Relaxed structures from a DFT study of the reaction SiH2Cl2(g) → SiHCl2* + H* (dissociative adsorption; SiHCl2 goes to the C atom and H to the Si atom) at the two atoms of one dimer (bare Si and bare C) on clean Si(001)-2×1

They can include metastable forms and reference structures, such as a clean host or a free molecule. Learned potentials proposed many of the starting structures, and made any amorphous part.

A slab (CCl2H34Si112), relaxed in r2SCAN+rVV10 with the first 64 atoms held:
149
Lattice="15.3748 0 0 0 15.3748 0 0 0 25" pbc="T T F"
H 1.922 0.789 6
H 5.766 0.789 6
H 9.609 0.789 6
H 13.453 0.789 6
H 1.922 3.055 6
H 5.766 3.055 6
H 9.609 3.055 6
H 13.453 3.055 6
H 1.922 4.633 6
H 5.766 4.633 6
H 9.609 4.633 6
H 13.453 4.633 6
H 1.922 6.899 6
H 5.766 6.899 6
H 9.609 6.899 6
H 13.453 6.899 6
H 1.922 8.476 6
H 5.766 8.476 6
H 9.609 8.476 6
H 13.453 8.476 6
H 1.922 10.742 6
H 5.766 10.742 6
H 9.609 10.742 6
H 13.453 10.742 6
H 1.922 12.32 6
H 5.766 12.32 6
H 9.609 12.32 6
H 13.453 12.32 6
H 1.922 14.586 6
H 5.766 14.586 6
H 9.609 14.586 6
H 13.453 14.586 6
Si 1.922 1.922 6.968
Si 5.766 1.922 6.968
Si 9.609 1.922 6.968
Si 13.453 1.922 6.968
Si 1.922 5.766 6.968
Si 5.766 5.766 6.968
Si 9.609 5.766 6.968
Si 13.453 5.766 6.968
Si 1.922 9.609 6.968
Si 5.766 9.609 6.968
Si 9.609 9.609 6.968
Si 13.453 9.609 6.968
Si 1.922 13.453 6.968
Si 5.766 13.453 6.968
Si 9.609 13.453 6.968
Si 13.453 13.453 6.968
Si 0 1.922 8.327
Si 3.844 1.922 8.327
Si 7.687 1.922 8.327
Si 11.531 1.922 8.327
Si 0 5.766 8.327
Si 3.844 5.766 8.327
Si 7.687 5.766 8.327
Si 11.531 5.766 8.327
Si 0 9.609 8.327
Si 3.844 9.609 8.327
Si 7.687 9.609 8.327
Si 11.531 9.609 8.327
Si 0 13.453 8.327
Si 3.844 13.453 8.327
Si 7.687 13.453 8.327
Si 11.531 13.453 8.327
Si 3.909 0 9.684
Si 7.674 0 9.69
Si 11.587 -0.001 9.688
Si 15.351 0 9.691
Si 3.862 3.848 9.694
Si 7.614 3.841 9.676
Si 11.557 3.839 9.675
Si 15.302 3.85 9.694
Si 3.916 7.687 9.685
Si 7.676 7.687 9.679
Si 11.597 7.687 9.672
Si 15.369 7.688 9.678
Si 3.861 11.527 9.693
Si 7.613 11.534 9.673
Si 11.557 11.536 9.674
Si 15.3 11.525 9.693
Si 1.952 0.002 10.94
Si 9.582 3.793 10.899
Si 1.887 3.851 10.947
Si 1.96 7.688 10.94
Si 9.646 7.687 10.926
Si 1.886 11.529 10.945
Si 9.581 11.58 10.896
Si 9.638 15.373 10.96
Si 5.796 0.002 11.146
Si 5.806 7.685 11.146
Si 13.49 7.688 11.119
Si 5.743 3.855 11.158
Si 13.407 3.858 11.165
Si 5.743 11.521 11.155
Si 13.406 11.515 11.165
Si 13.47 15.373 11.152
Si 9.601 5.709 12.188
Si 9.6 9.665 12.185
Si 1.923 1.924 12.269
Si 9.608 1.919 12.275
Si 1.922 5.774 12.278
Si 1.917 9.605 12.271
Si 1.92 13.455 12.268
Si 9.601 13.451 12.276
Si 5.773 1.927 12.556
Si 13.443 1.926 12.56
Si 5.797 5.781 12.58
Si 13.418 5.808 12.567
Si 5.797 9.593 12.57
Si 13.414 9.567 12.568
Si 5.772 13.45 12.554
Si 13.438 13.444 12.564
Si 3.74 1.825 13.801
Si 11.411 1.876 13.809
Si 0.105 2.027 13.803
Si 7.801 2.039 13.811
Si 7.873 5.648 13.79
Si 0.086 5.663 13.802
Si 3.746 5.881 13.813
Si 11.348 6.049 13.775
Si 11.345 9.322 13.78
Si 3.745 9.508 13.8
Si 0.085 9.709 13.798
Si 7.87 9.715 13.782
Si 0.102 13.349 13.804
Si 7.794 13.326 13.814
Si 11.402 13.481 13.812
Si 3.741 13.566 13.8
C 10.679 7.685 14.359
Si 0.999 0.001 14.539
Si 2.857 3.854 14.545
Si 0.957 7.687 14.541
Si 8.873 7.683 14.465
Si 2.86 11.536 14.533
Si 8.663 15.369 14.53
Si 10.549 3.957 14.585
Si 10.527 11.403 14.596
Si 0.633 11.527 15.245
Si 10.881 15.368 15.222
Si 3.225 0.006 15.26
Si 0.625 3.847 15.256
Si 8.325 3.851 15.275
Si 3.186 7.7 15.254
Si 8.293 11.506 15.285
H 6.029 7.783 15.434
Si 6.146 7.543 16.882
Cl 8.21 7.675 17.212
Cl 5.568 5.658 17.378
H 5.522 8.545 17.756

A slab (CCl2H34Si112), relaxed in r2SCAN+rVV10 with the first 64 atoms held:
149
Lattice="15.3748 0 0 0 15.3748 0 0 0 25" pbc="T T F"
H 1.922 0.789 6
H 5.766 0.789 6
H 9.609 0.789 6
H 13.453 0.789 6
H 1.922 3.055 6
H 5.766 3.055 6
H 9.609 3.055 6
H 13.453 3.055 6
H 1.922 4.633 6
H 5.766 4.633 6
H 9.609 4.633 6
H 13.453 4.633 6
H 1.922 6.899 6
H 5.766 6.899 6
H 9.609 6.899 6
H 13.453 6.899 6
H 1.922 8.476 6
H 5.766 8.476 6
H 9.609 8.476 6
H 13.453 8.476 6
H 1.922 10.742 6
H 5.766 10.742 6
H 9.609 10.742 6
H 13.453 10.742 6
H 1.922 12.32 6
H 5.766 12.32 6
H 9.609 12.32 6
H 13.453 12.32 6
H 1.922 14.586 6
H 5.766 14.586 6
H 9.609 14.586 6
H 13.453 14.586 6
Si 1.922 1.922 6.968
Si 5.766 1.922 6.968
Si 9.609 1.922 6.968
Si 13.453 1.922 6.968
Si 1.922 5.766 6.968
Si 5.766 5.766 6.968
Si 9.609 5.766 6.968
Si 13.453 5.766 6.968
Si 1.922 9.609 6.968
Si 5.766 9.609 6.968
Si 9.609 9.609 6.968
Si 13.453 9.609 6.968
Si 1.922 13.453 6.968
Si 5.766 13.453 6.968
Si 9.609 13.453 6.968
Si 13.453 13.453 6.968
Si 0 1.922 8.327
Si 3.844 1.922 8.327
Si 7.687 1.922 8.327
Si 11.531 1.922 8.327
Si 0 5.766 8.327
Si 3.844 5.766 8.327
Si 7.687 5.766 8.327
Si 11.531 5.766 8.327
Si 0 9.609 8.327
Si 3.844 9.609 8.327
Si 7.687 9.609 8.327
Si 11.531 9.609 8.327
Si 0 13.453 8.327
Si 3.844 13.453 8.327
Si 7.687 13.453 8.327
Si 11.531 13.453 8.327
Si 3.905 0 9.685
Si 7.675 0 9.693
Si 11.591 0 9.688
Si 15.352 0 9.69
Si 3.86 3.846 9.691
Si 7.612 3.84 9.674
Si 11.561 3.84 9.677
Si 15.306 3.85 9.694
Si 3.914 7.687 9.683
Si 7.666 7.688 9.674
Si 11.598 7.687 9.673
Si 15.371 7.687 9.678
Si 3.861 11.528 9.691
Si 7.613 11.534 9.674
Si 11.562 11.534 9.677
Si 15.305 11.524 9.695
Si 1.949 0 10.943
Si 1.891 3.849 10.95
Si 9.581 3.793 10.896
Si 1.961 7.687 10.941
Si 9.636 7.69 10.913
Si 1.891 11.525 10.948
Si 9.582 11.583 10.896
Si 9.642 0.002 10.961
Si 5.793 0.001 11.147
Si 5.802 7.688 11.147
Si 13.491 7.686 11.121
Si 13.472 0 11.154
Si 5.741 3.853 11.155
Si 13.413 3.86 11.167
Si 5.741 11.522 11.155
Si 13.413 11.511 11.17
Si 9.582 5.718 12.174
Si 9.584 9.662 12.179
Si 1.923 1.922 12.272
Si 9.608 1.924 12.28
Si 1.926 5.77 12.275
Si 1.926 9.604 12.273
Si 1.921 13.452 12.27
Si 9.607 13.454 12.277
Si 5.765 1.926 12.556
Si 13.447 1.929 12.563
Si 5.781 5.779 12.574
Si 13.43 5.809 12.572
Si 5.783 9.597 12.573
Si 13.431 9.56 12.576
Si 5.765 13.45 12.556
Si 13.447 13.444 12.563
Si 11.331 6.036 13.746
Si 3.735 1.824 13.809
Si 11.415 1.882 13.816
Si 0.106 2.032 13.808
Si 7.794 2.038 13.81
Si 7.851 5.647 13.79
Si 0.118 5.683 13.797
Si 3.743 5.888 13.817
Si 11.335 9.332 13.754
Si 3.742 9.488 13.814
Si 0.119 9.688 13.797
Si 7.851 9.726 13.793
Si 0.106 13.341 13.807
Si 7.795 13.338 13.808
Si 11.414 13.492 13.813
Si 3.733 13.555 13.806
C 10.657 7.684 14.342
Si 8.852 7.685 14.41
Si 0.993 0 14.54
Si 8.668 0.001 14.532
Si 2.852 3.86 14.538
Si 2.857 11.518 14.538
Si 10.527 3.952 14.584
Si 10.526 11.421 14.58
Si 0.98 7.686 14.675
Si 10.887 -0.001 15.226
H 13.346 7.437 15.175
Si 0.628 11.515 15.248
Si 3.216 0.001 15.26
Si 0.624 3.859 15.251
Si 8.299 3.852 15.28
Si 3.267 7.69 15.316
Si 8.301 11.524 15.278
Si 13.29 7.641 16.627
H 12.679 8.906 17.061
Cl 15.308 7.707 17.172
Cl 12.425 6.057 17.551

A slab (CCl2H34Si112), relaxed in r2SCAN+rVV10 with the first 64 atoms held:
149
Lattice="15.3748 0 0 0 15.3748 0 0 0 25" pbc="T T F"
H 1.922 0.789 6
H 5.766 0.789 6
H 9.609 0.789 6
H 13.453 0.789 6
H 1.922 3.055 6
H 5.766 3.055 6
H 9.609 3.055 6
H 13.453 3.055 6
H 1.922 4.633 6
H 5.766 4.633 6
H 9.609 4.633 6
H 13.453 4.633 6
H 1.922 6.899 6
H 5.766 6.899 6
H 9.609 6.899 6
H 13.453 6.899 6
H 1.922 8.476 6
H 5.766 8.476 6
H 9.609 8.476 6
H 13.453 8.476 6
H 1.922 10.742 6
H 5.766 10.742 6
H 9.609 10.742 6
H 13.453 10.742 6
H 1.922 12.32 6
H 5.766 12.32 6
H 9.609 12.32 6
H 13.453 12.32 6
H 1.922 14.586 6
H 5.766 14.586 6
H 9.609 14.586 6
H 13.453 14.586 6
Si 1.922 1.922 6.968
Si 5.766 1.922 6.968
Si 9.609 1.922 6.968
Si 13.453 1.922 6.968
Si 1.922 5.766 6.968
Si 5.766 5.766 6.968
Si 9.609 5.766 6.968
Si 13.453 5.766 6.968
Si 1.922 9.609 6.968
Si 5.766 9.609 6.968
Si 9.609 9.609 6.968
Si 13.453 9.609 6.968
Si 1.922 13.453 6.968
Si 5.766 13.453 6.968
Si 9.609 13.453 6.968
Si 13.453 13.453 6.968
Si 0 1.922 8.327
Si 3.844 1.922 8.327
Si 7.687 1.922 8.327
Si 11.531 1.922 8.327
Si 0 5.766 8.327
Si 3.844 5.766 8.327
Si 7.687 5.766 8.327
Si 11.531 5.766 8.327
Si 0 9.609 8.327
Si 3.844 9.609 8.327
Si 7.687 9.609 8.327
Si 11.531 9.609 8.327
Si 0 13.453 8.327
Si 3.844 13.453 8.327
Si 7.687 13.453 8.327
Si 11.531 13.453 8.327
Si 3.907 0 9.686
Si 7.674 0 9.694
Si 11.59 0 9.687
Si 15.354 0 9.688
Si 3.861 3.847 9.694
Si 7.611 3.839 9.674
Si 11.56 3.84 9.677
Si 15.305 3.85 9.694
Si 3.915 7.687 9.685
Si 7.665 7.689 9.674
Si 11.597 7.687 9.673
Si 15.373 7.687 9.678
Si 3.863 11.529 9.692
Si 7.613 11.535 9.675
Si 11.561 11.534 9.676
Si 15.306 11.524 9.693
Si 1.949 0 10.942
Si 9.58 3.794 10.895
Si 1.961 7.686 10.942
Si 9.634 7.693 10.911
Si 1.891 11.526 10.946
Si 9.582 11.585 10.896
Si 9.642 0.003 10.961
Si 1.889 3.85 10.951
Si 13.473 0 11.149
Si 5.803 7.687 11.15
Si 13.492 7.685 11.118
Si 5.795 -0.001 11.151
Si 5.742 3.85 11.158
Si 13.413 3.864 11.167
Si 5.742 11.524 11.158
Si 13.413 11.51 11.165
Si 9.582 5.721 12.169
Si 9.584 9.664 12.18
Si 1.918 1.921 12.27
Si 9.609 1.925 12.28
Si 1.92 5.771 12.279
Si 1.926 9.605 12.271
Si 1.919 13.452 12.268
Si 9.608 13.456 12.276
Si 5.767 1.923 12.563
Si 13.448 1.93 12.556
Si 5.785 5.776 12.575
Si 13.43 5.812 12.575
Si 5.785 9.598 12.575
Si 13.431 9.559 12.569
Si 5.766 13.449 12.564
Si 13.448 13.443 12.555
Si 11.331 6.035 13.738
Si 3.73 1.817 13.807
Si 11.421 1.877 13.812
Si 0.102 2.032 13.806
Si 7.8 2.036 13.817
Si 7.856 5.642 13.791
Si 0.11 5.682 13.81
Si 3.744 5.885 13.813
Si 11.339 9.328 13.752
Si 3.743 9.491 13.813
Si 0.115 9.687 13.793
Si 7.855 9.728 13.795
Si 0.101 13.337 13.803
Si 7.8 13.338 13.813
Si 11.419 13.492 13.807
Si 3.728 13.554 13.809
C 10.655 7.682 14.335
Si 8.852 7.684 14.408
Si 8.685 0 14.531
Si 2.85 3.855 14.531
Si 2.843 11.517 14.534
Si 0.977 15.372 14.54
Si 10.539 3.948 14.574
Si 10.542 11.419 14.577
Si 0.984 7.687 14.665
Si 0.616 11.512 15.249
Si 10.905 15.371 15.228
Si 3.2 -0.001 15.26
Si 0.628 3.853 15.254
Si 8.318 3.851 15.282
Si 3.265 7.687 15.306
H 13.288 7.826 15.308
Si 8.321 11.524 15.278
Si 13.333 7.593 16.758
Cl 12.709 5.714 17.208
Cl 15.356 7.745 17.224
H 12.61 8.584 17.569
